Crystal record: Ca2Pd2Ga (Fdd2)

Ca2Pd2Ga was built from Sr2Pd2Ga (Fdd2; itself a constructed crystal) by replacing Sr by Ca.

How was it computed?
Structure relaxed by r2SCAN in our DFT code. Also run on that structure: the hybrid HSE06 (our DFT code). Relaxed separately: PBEsol (our DFT code) and the machine-learned potential PET-OMat-S.

Computing times, on virtual CPUs of a shared AMD EPYC server
Method | k-points | One run
r2SCAN (our DFT code) | 7×7×7 | 3.3 min on 1 CPU
r2SCAN (VASP) | 7×7×7 | not given
PBEsol (our DFT code) | 7×7×7 | 1.9 min on 1 CPU
r2SCAN+D3(BJ) (our DFT code) | 7×7×7 | 2.5 min on 1 CPU
HSE06 (our DFT code) | 7×7×7 | 88 s on 12 CPUs
HSEsol (our DFT code) | 7×7×7 | 1.9 min on 12 CPUs
PET-OMat-S | n/a | under 1 s on 1 CPU
One run is the wall time to compute the 10-atom cell from scratch, at fixed geometry with those k-points, plus any analysis of its bands, orbitals and charges, which differs between methods.

HSE06 tends to make a metal's bands too wide and its moments too large, so a GGA is often nearer to measurement. The density of states is a broadened average over interpolated bands, and can be 20% or more from the value at the Fermi level itself.

Where are the atoms?
data_Ca2Pd2Ga
_symmetry_space_group_name_H-M 'Fdd2'
_symmetry_Int_Tables_number 43
_cell_length_a 9.964
_cell_length_b 15.39
_cell_length_c 5.646
_cell_angle_alpha 90
_cell_angle_beta 90
_cell_angle_gamma 90
loop_
_atom_site_label
_atom_site_fract_x
_atom_site_fract_y
_atom_site_fract_z
Ga1 0 0 0.7367
Ca1 0.1676 0.0487 0.248
Pd1 0.1658 0.1222 0.749

What does the calculation predict?
Property | r2SCAN | HSE06 | PBEsol | PET-OMat-S
Formation energy (eV/atom) | −0.789 | n/a | −0.748 | −0.766
Volume per atom (Å³) | 21.64 | n/a | 21.12 | 22.15
Bulk modulus (GPa) | n/a | n/a | n/a | 58
Density of states within 0.4 eV of E_F (states/eV per atom) | 0.43 | 0.37 | 0.46 | n/a

It has no band gap in r2SCAN. It has none in HSE06 or HSEsol either.

What is known of its stability?
At 0 K, PET-OMat-S finds no imaginary vibration in a supercell of 40 atoms.